Relaxed structures: amorphous Si57B30Ca13 oxynitride with 54% N

A learned potential made each cell by melting and quenching, and DFT then relaxed it at 0 K.

A cell of the glass, with its volume free (B13Ca5N31O26Si24), relaxed in r2SCAN+rVV10:
99
Lattice="10.4148 0 0 0 10.4148 0 0 0 10.4148" pbc="T T T"
O 4.641 3.725 0.039
Ca 4.252 6.647 0.049
Si 7.29 9.898 0.051
B 4.89 0.226 0.271
N 4.18 9.271 0.276
O 8.016 3.79 0.51
O 6.38 5.723 0.519
Si 9.389 2.912 0.648
Si 7.164 7.147 0.94
N 4.172 1.113 1.141
O 1.656 9.876 1.086
O 2.137 6.156 1.215
N 8.834 6.927 1.159
Si 4.499 2.817 1.437
Si 3.245 10.115 1.446
Si 6.827 4.351 1.502
N 7.568 10.178 1.81
B 0.904 0.257 1.938
N 5.928 3.137 2.221
N 3.091 3.51 2.191
N 9.231 2.228 2.254
Si 2.876 5.212 2.332
O 4.406 5.93 2.336
N 6.124 7.721 2.28
O 1.504 1.35 2.429
O 9.938 4.711 2.416
O 10.166 10.087 2.351
Si 8.884 5.922 2.485
Ca 0.871 7.878 2.52
Si 8.842 0.628 2.756
O 7.438 5.245 2.759
O 3.284 9.473 2.882
B 5.035 7.037 2.966
Si 6.757 9.18 3.007
Si 2.189 2.55 3.285
Si 9.668 3.382 3.43
O 9.486 6.804 3.745
N 2.205 5.486 3.882
N 0.914 3.397 4.042
N 5.75 10.043 4.024
O 7.874 8.528 4.07
N 4.421 7.531 4.184
Si 4.266 9.318 4.205
O 3.218 1.824 4.344
Ca 6.579 2.073 4.321
N 8.597 0.721 4.422
B 1.161 4.755 4.527
B 8.604 7.503 4.516
N 1.742 7.925 4.594
N 8.595 3.652 4.671
Si 2.943 6.796 4.763
O 0.702 10.34 5.152
B 2.964 0.994 5.463
N 3.326 10.014 5.458
Si 1.8 9.206 5.63
Si 9.726 0.629 5.661
O 8.433 7.167 5.816
N 0.412 5.181 5.861
Si 9.456 3.806 6.071
N 3.31 5.964 6.254
Ca 6.816 9.045 6.309
N 10.178 2.232 6.436
N 2.25 1.537 6.585
B 1.155 2.481 6.648
O 6.188 5.212 6.584
O 9.302 9.868 6.815
Si 9.317 6.337 6.92
O 5.864 0.44 7.026
Si 1.866 5.244 6.956
Si 4.857 6.121 7.076
N 1.445 8.512 7.148
N 8.6 4.802 7.227
O 5.343 7.601 7.31
N 1.791 3.654 7.412
B 7.141 4.652 7.43
Si 10.298 8.92 7.812
Si 2.785 2.399 8.005
B 2.042 7.617 8.073
N 4.461 2.439 8.178
O 1.675 6.26 8.247
N 9.618 7.39 8.16
Si 5.013 0.771 8.306
O 6.702 3.898 8.497
O 4.474 5.271 8.498
N 3.351 10.356 8.608
B 1.863 0.38 8.906
Si 5.126 3.804 8.913
N 0.559 10.062 8.955
O 2.889 7.97 9.122
N 1.853 1.772 9.3
B 3.496 9.193 9.404
B 9.834 0.282 9.607
O 8.65 9.974 9.602
N 5.982 0.459 9.795
B 0.68 2.407 9.879
N 9.91 1.546 10.149
Ca 0.116 5.881 10.077
O 6.843 8.318 10.259
N 0.366 3.685 10.406

A cell of the glass, with its volume free (B13Ca6N31O27Si24), relaxed in r2SCAN+rVV10:
101
Lattice="10.9418 0 0 0 10.9418 0 0 0 10.9418" pbc="T T T"
B 10.606 1.368 0.014
O 8.953 9.997 0.25
N 2.469 10.803 0.286
O 7.018 0.929 0.363
B 2.936 6.405 0.447
N 7.908 3.91 0.489
N 4.224 6.833 0.513
B 1.463 9.934 0.487
N 1.711 5.988 0.6
N 0.428 9.132 0.66
O 1.724 3.295 1.019
O 9.71 5.806 0.98
O 10.65 1.258 1.355
N 6.049 5.591 1.554
Si 7.029 1.286 2.036
Si 7.266 4.478 1.983
Si 5.097 6.881 2.117
N 5.38 0.759 2.346
O 3.938 3.602 2.291
B 9.398 6.192 2.264
Ca 9.571 9.299 2.423
Si 2.316 3.577 2.484
O 5.772 8.239 2.513
N 6.596 2.964 2.551
N 8.368 0.627 2.743
Si 9.875 1.319 2.812
O 10.165 7.175 2.816
Si 4.997 2.487 2.855
N 8.275 5.54 2.9
O 1.243 4.723 3.097
Ca 1.383 6.966 3.087
O 10.153 2.822 3.349
O 4.039 6.299 3.301
B 4.671 0.419 3.594
O 10.742 0.203 3.721
N 1.916 2.575 3.792
Si 0.487 3.522 4.116
O 4.333 10.121 4.132
N 4.234 1.687 4.167
B 2.812 1.676 4.449
B 4.722 5.757 4.389
Si 7.822 6.001 4.509
Ca 6.394 8.729 4.63
N 6.075 6.053 4.813
N 1.475 9.2 4.801
Si 0.768 10.798 4.983
N 2.308 0.559 5.135
N 8.356 7.497 5.058
Si 3.046 9.96 5.221
O 8.356 4.69 5.287
O 4.119 5.047 5.421
N 0.202 4.076 5.598
B 1.044 8.16 5.815
N 1.984 7.089 6.037
Si 9.663 4.483 6.256
N 10.684 8.437 6.431
O 0.138 0.141 6.456
Si 5.399 5.68 6.463
Si 9.257 7.449 6.486
B 3.209 7.627 6.49
N 3.449 9.125 6.609
Ca 2.135 4.778 6.71
N 6.185 9.583 6.799
O 9.861 5.999 6.889
O 8.794 10.343 6.864
N 4.515 7.073 7.031
Si 10.322 9.861 7.309
N 9.123 3.422 7.412
Si 4.894 8.799 7.473
N 6.352 4.857 7.611
O 1.789 2.613 7.692
Si 7.586 9.634 7.679
N 8.238 7.987 7.869
Ca 10.693 1.886 8.031
N 4.195 3.707 8.041
Si 7.885 4.165 8.204
B 5.323 4.263 8.569
Si 2.893 2.996 8.774
N 10.584 9.954 8.931
O 7.471 10.555 9.104
N 4.867 9.042 9.209
O 7.344 2.975 9.259
N 8.534 5.41 9.324
Si 8.227 7.078 9.307
O 2.195 4.263 9.598
B 5.67 8.137 9.707
O 3.176 1.718 9.861
N 5.669 4.403 10.067
N 6.563 7.173 10.066
O 9.435 1.38 10.197
O 0.825 1.452 10.209
B 6.919 3.696 10.349
O 9.383 7.736 10.252
Si 10.198 9.153 10.322
Si 8.225 0.272 10.381
B 2.126 1.017 10.476
O 10.685 4.074 10.458
Ca 4.771 0.053 10.698
Si 9.243 4.793 10.762
Si 1.276 4.465 10.896
Si 5.644 5.88 10.879

A cell of the glass, with its volume free (B12Ca5N30O26Si24), relaxed in r2SCAN+rVV10:
97
Lattice="10.5338 0 0 0 10.5338 0 0 0 10.5338" pbc="T T T"
Ca 9.764 9.69 0.046
N 5.646 5.684 0.181
Si 6.136 1.376 0.407
N 5.27 10.446 0.514
O 7.816 4.102 0.899
N 5.407 2.843 1.038
Si 6.229 4.381 1.11
O 7.525 1.073 1.228
O 6.682 8.234 1.228
N 4.04 8.37 1.188
B 0.266 1.757 1.299
Si 8.804 6.706 1.409
Si 3.174 6.943 1.491
N 1.023 9.486 1.495
O 9.872 5.244 1.576
B 0.604 8.167 1.725
Si 5.464 9.199 1.749
N 1.46 6.98 1.765
N 9.707 7.998 1.852
N 9.547 2.193 2.022
Si 8.981 3.754 1.978
N 1.501 1.62 2.115
O 1.629 4.252 2.135
B 8.405 1.231 2.312
Si 1.737 0.001 2.525
Si 0.796 5.592 2.48
O 7.738 6.379 2.596
Si 5.099 2.988 2.731
O 3.784 6.184 2.728
O 3.333 10.385 2.825
N 5.995 4.489 2.884
Si 1.897 2.945 3.141
N 5.519 9.582 3.368
N 8.152 0.474 3.484
N 3.595 3.068 3.6
N 8.617 4.069 3.63
Si 7.356 5.21 3.665
B 4.087 9.743 3.746
N 5.582 1.767 3.761
Si 6.542 0.362 3.981
Ca 9.473 9.171 3.996
N 0.261 5.579 4.14
O 1.126 10.097 4.078
B 4.302 2.041 4.49
N 0.891 3.003 4.471
Si 10.089 3.972 4.597
Ca 4.346 5.448 4.565
O 1.83 7.589 4.672
O 6.996 5.971 5.108
N 3.587 9.428 5.079
Si 1.856 9.124 5.188
Si 1.299 6.204 5.338
N 6.271 10.518 5.627
N 3.885 1.55 5.705
O 2.536 5.338 5.936
Si 4.547 0.033 6.004
O 8.915 7.795 5.967
O 9.422 3.762 6.099
O 10.206 1.234 6.277
Si 7.545 6.955 6.359
Ca 2.1 2.82 6.461
N 0.564 9.089 6.461
B 7.097 0.378 6.705
O 0.467 6.619 6.687
O 6.279 7.892 6.794
B 10.227 7.83 6.89
Si 9.19 2.38 6.955
N 7.669 1.663 7.114
Si 0.355 0.077 7.204
O 1.883 0.59 7.501
N 4.421 9.981 7.585
O 7.906 6.051 7.668
Si 5.821 9.012 7.94
N 7.063 10.209 8.004
O 1.271 3.958 8.243
O 9.787 7.776 8.317
Si 3.239 0.4 8.432
B 7.167 1.097 8.391
Ca 2.15 5.887 8.365
N 9.768 2.711 8.535
O 10.028 0.207 8.579
B 0.003 3.955 8.645
Si 8.98 6.413 8.849
N 3.703 1.911 8.855
B 3.931 3.186 8.988
N 4.095 4.51 9.029
O 10.006 5.187 9.108
B 10.184 1.536 9.286
N 5.423 8.178 9.376
O 6.701 1.765 9.456
O 2.921 9.808 9.6
B 4.331 5.416 10.069
N 8.145 6.811 10.309
Si 4.269 9.24 10.288
N 0.173 1.387 10.521
O 3.233 6.182 10.501
Si 6.426 7.22 10.47

A cell of the glass, with its volume free (B12Ca6N30O25Si23), relaxed in r2SCAN+rVV10:
96
Lattice="10.6042 0 0 0 10.6042 0 0 0 10.6042" pbc="T T T"
B 0.647 9.055 0.012
Si 2.005 3.202 0.224
N 8.771 3.102 0.326
B 2.712 6.059 0.334
N 4.482 8.714 0.374
B 3.774 1.284 0.629
Si 7.136 2.597 0.589
Si 9.247 4.729 0.582
N 10.242 8.625 0.677
O 10.265 1.016 1.05
O 7.424 0.991 1.159
O 7.904 7.998 1.171
N 5.956 6.387 1.445
B 7.34 6.798 1.425
B 4.419 9.625 1.526
N 4.067 0.371 1.55
N 3.161 6.586 1.618
Si 4.636 7.468 1.568
O 1.661 2.809 1.805
N 6.261 3.428 1.796
B 9.266 8.5 1.817
Si 8.888 0.704 1.858
N 8.107 5.599 1.918
N 10.402 4.825 1.963
O 8.924 9.808 2.391
Si 6.48 4.936 2.464
N 4.699 8.802 2.716
Si 1.028 3.97 2.758
Ca 5.824 1.393 3.028
O 8.828 1.839 3.009
Si 9.495 5.867 3.006
B 2.853 6.167 2.962
N 9.682 7.564 2.978
Ca 2.033 0.807 3.104
N 2.121 5.046 3.446
O 3.758 1.816 3.782
O 0.488 2.915 3.953
O 3.429 6.923 3.979
N 6.172 5.264 4.091
Si 4.007 8.448 4.25
Si 9.673 2.228 4.32
B 9.853 8.112 4.289
O 2.55 9.321 4.554
B 5.311 4.346 4.761
N 9.447 5.512 4.768
O 8.789 8.89 4.806
B 2.528 4.901 4.905
O 7.413 0.707 5.003
O 10.025 0.73 4.959
Si 4.014 2.627 5.138
N 3.89 4.333 5.09
N 5.754 2.888 5.177
N 0.366 7.739 5.156
N 8.599 3.134 5.26
Si 8.737 10.394 5.409
Ca 6.89 7.083 5.467
B 8.762 4.511 5.643
N 5.007 8.527 5.585
Si 7.192 2.235 5.784
Si 0.225 6.102 5.753
Si 1.673 8.594 5.798
N 1.567 5.127 5.892
O 3.047 1.911 6.198
O 2.686 7.557 6.57
O 8.316 4.911 6.901
O 1.235 9.684 6.934
Si 4.221 8.117 7.035
O 8.742 10.153 6.993
N 7.345 1.916 7.413
O 10.349 6.281 7.357
Si 3.303 2.071 7.809
N 5.147 6.934 7.859
O 4.713 1.264 7.963
Si 8.353 0.702 8.091
B 6.435 7.045 8.11
N 7.765 7.182 8.12
O 3.378 3.617 8.183
Ca 1.943 5.355 8.188
Si 8.934 5.897 8.172
N 3.624 9.226 8.247
Si 2.099 10.092 8.264
O 2.134 1.082 8.37
Si 6.156 1.466 8.611
O 6.988 0.017 8.891
N 9.566 0.837 9.153
Ca 8.364 8.918 9.709
N 9.305 5.552 9.752
O 2.898 6.936 9.802
Si 3.306 8.535 9.773
N 1.744 9.394 9.848
N 6.181 2.514 9.859
O 0.659 2.863 9.985
Ca 4.706 4.178 9.997
Si 9.948 1.959 10.294
N 3.35 2.267 10.501
N 2.343 4.793 10.591

A cell of the glass, with its volume free (B13Ca5N31O26Si24), relaxed in r2SCAN+rVV10:
99
Lattice="10.6904 0 0 0 10.6904 0 0 0 10.6904" pbc="T T T"
Ca 4.929 5.244 0.197
Ca 8.771 3.656 0.308
Ca 1.273 2.21 0.493
O 10.303 9.484 0.647
Si 6.567 0.533 0.819
O 0.155 4.258 0.926
O 7.099 5.4 0.865
N 7.568 8.223 1.273
Si 4.146 1.952 1.461
Si 6.902 6.711 1.75
O 5.237 6.955 1.738
O 5.402 1.022 1.847
N 7.759 10.685 1.898
O 2.896 0.91 1.988
N 4.308 3.537 1.962
B 0.817 4.466 2.048
Si 0.015 9.326 2.2
O 1.642 9.338 2.213
B 7.58 9.287 2.248
B 4.332 7.728 2.447
O 1.604 3.313 2.498
N 4.443 9.141 2.743
Si 2.957 10.12 2.715
O 3.215 7.038 2.829
N 10.101 7.905 2.901
N 0.965 5.552 2.984
O 10.163 10.609 3.089
Si 8.546 0.102 3.445
N 7.426 6.443 3.353
B 1.038 2.819 3.635
Si 4.507 3.89 3.562
O 10.36 2.933 3.66
N 7.869 9.19 3.692
Si 2.415 6.036 3.814
Si 8.587 7.667 3.804
O 5.99 4.488 3.881
B 7.216 5.099 3.92
Si 0.127 6.755 3.901
B 4.49 9.578 4.169
O 3.453 4.919 4.293
N 3.198 10.258 4.382
N 8.333 1.347 4.591
O 1.781 2.288 4.639
O 4.251 2.59 4.626
Si 9.091 2.906 4.684
N 8.262 4.399 4.673
N 9.444 6.833 5.02
N 1.474 6.871 4.995
B 3.061 2.066 5.13
O 5.438 9.461 5.141
Si 8.854 5.491 5.925
Si 2.737 10.276 6.014
N 9.614 2.659 6.295
Si 8.65 1.185 6.364
N 3.137 1.337 6.383
Si 0.796 6.479 6.531
N 1.076 10.547 6.522
N 10.394 5.056 6.591
O 5.556 7.403 6.621
Si 5.093 8.959 6.707
Ca 5.398 2.444 6.815
B 10.58 3.615 6.859
N 3.435 9.052 6.874
N 9.044 10.221 6.902
N 7.612 5.773 7.068
Si 1.592 1.337 7.244
O 4.573 5.091 7.164
O 0.263 7.926 7.199
Si 5.923 6.042 7.348
Si 10.58 9.554 7.301
N 7.307 1.315 7.376
N 1.015 2.968 7.472
O 2.022 5.991 7.463
N 5.998 9.669 8.031
Si 7.607 10.453 8.022
Si 3.298 5.41 8.236
B 1.966 2.945 8.56
Si 7.852 6.022 8.849
N 2.081 1.491 8.895
Ca 2.489 8.492 8.886
O 0.271 9.82 8.904
N 2.968 3.872 8.984
O 6.176 5.966 8.983
N 5.396 3.238 9.094
O 8.866 4.945 9.334
B 5.245 9.997 9.332
O 3.617 6.485 9.379
O 7.997 7.554 9.414
N 3.864 10.379 9.357
B 4.065 3.055 9.545
N 8.389 10.088 9.542
B 3.267 0.909 9.581
B 6.294 2.516 9.796
Si 9.95 10.472 10.078
Si 7.507 8.833 10.322
O 10.162 1.32 10.444
N 3.727 2.008 10.502
N 6.064 9.844 10.524
N 7.071 1.925 10.657

A cell of the glass, with its volume free (B13Ca6N31O27Si24), relaxed in r2SCAN+rVV10:
101
Lattice="10.7095 0 0 0 10.7095 0 0 0 10.7095" pbc="T T T"
O 0.587 0.465 0.188
N 5.497 1.26 0.242
N 7.698 2.939 0.203
O 9.201 5.129 0.301
O 0.756 5.999 0.458
Si 4.48 5.264 0.583
O 2.001 8.205 0.566
O 10.322 2.686 0.71
N 6.026 4.681 0.722
B 10.098 6.058 0.715
N 4.538 6.984 0.669
Si 3.645 8.509 0.676
N 2.03 3.072 0.996
Si 1.386 1.516 1.18
O 2.888 0.697 1.266
N 9.872 7.24 1.491
Si 1.019 7.375 1.615
Si 8.412 8.237 1.556
Ca 9.184 1.102 1.687
N 3.766 4.41 2.06
Si 5.287 7.576 2.14
N 4.327 8.991 2.147
Ca 5.992 2.842 2.162
B 2.709 3.43 2.2
N 6.968 7.89 2.49
N 9.066 9.544 2.451
O 0.618 1.305 2.644
N 2.045 6.518 2.792
N 1.051 8.601 3.143
Si 3.404 5.574 3.222
N 4.894 6.372 3.337
Ca 3.154 10.444 3.295
O 7.655 1.092 3.382
N 2.436 2.863 3.501
B 8.407 10.391 3.613
Si 10.243 9.13 3.684
B 1.734 7.485 3.796
Si 0.897 2.402 3.918
B 6.756 8.499 3.867
O 4.987 0.907 3.967
O 10.449 3.57 4.009
N 7.283 9.726 4.291
O 6.312 3.394 4.377
N 9.701 10.598 4.367
Si 6.465 0.509 4.455
O 8.569 4.896 4.55
B 5.558 6.519 4.564
B 9.895 4.6 4.73
O 3.178 5.137 4.817
N 5.943 7.868 4.886
N 9.848 7.87 4.933
Ca 4.158 2.852 4.983
N 1.915 7.23 5.23
O 0.703 1.591 5.346
Si 7.171 4.406 5.262
O 10.657 5.353 5.637
N 6.069 5.665 5.699
B 2.85 6.142 5.741
Si 10.262 0.491 5.811
Si 0.338 6.936 5.797
B 8.783 7.825 5.8
O 6.491 0.83 6.074
Si 6.43 7.256 6.424
O 0.319 9.897 6.434
O 7.728 3.771 6.674
O 9.012 0.957 6.75
N 8.017 7.57 6.816
O 3.247 2.602 6.967
N 3.372 6.109 7.042
Si 7.501 0.657 7.333
O 0.341 7.429 7.419
O 5.319 7.546 7.598
B 3.973 7.229 7.686
Si 0.377 9.04 7.803
Ca 4.781 4.388 7.926
Si 2.248 2.201 8.141
Si 7.921 3.364 8.214
O 7.43 9.976 8.226
N 0.608 1.523 8.258
N 7.094 1.871 8.462
O 3.183 7.92 8.589
N 1.718 9.76 8.635
B 0.159 2.889 8.654
N 9.519 3.398 8.869
N 1.393 3.663 8.861
N 10.001 9.688 8.987
O 6.948 4.42 9.09
Ca 1.755 6.085 9.065
B 2.952 9.226 9.078
Si 0.557 0.151 9.314
N 3.11 1.82 9.573
Si 8.38 9.703 9.553
N 3.584 4.75 9.941
N 3.811 9.725 10.106
Si 6.936 1.525 10.174
Si 2.585 3.428 10.161
O 8.144 0.377 10.445
B 6.834 4.13 10.511
Si 3.953 0.686 10.619
Si 9.298 3.552 10.604
O 8.041 8.544 10.652
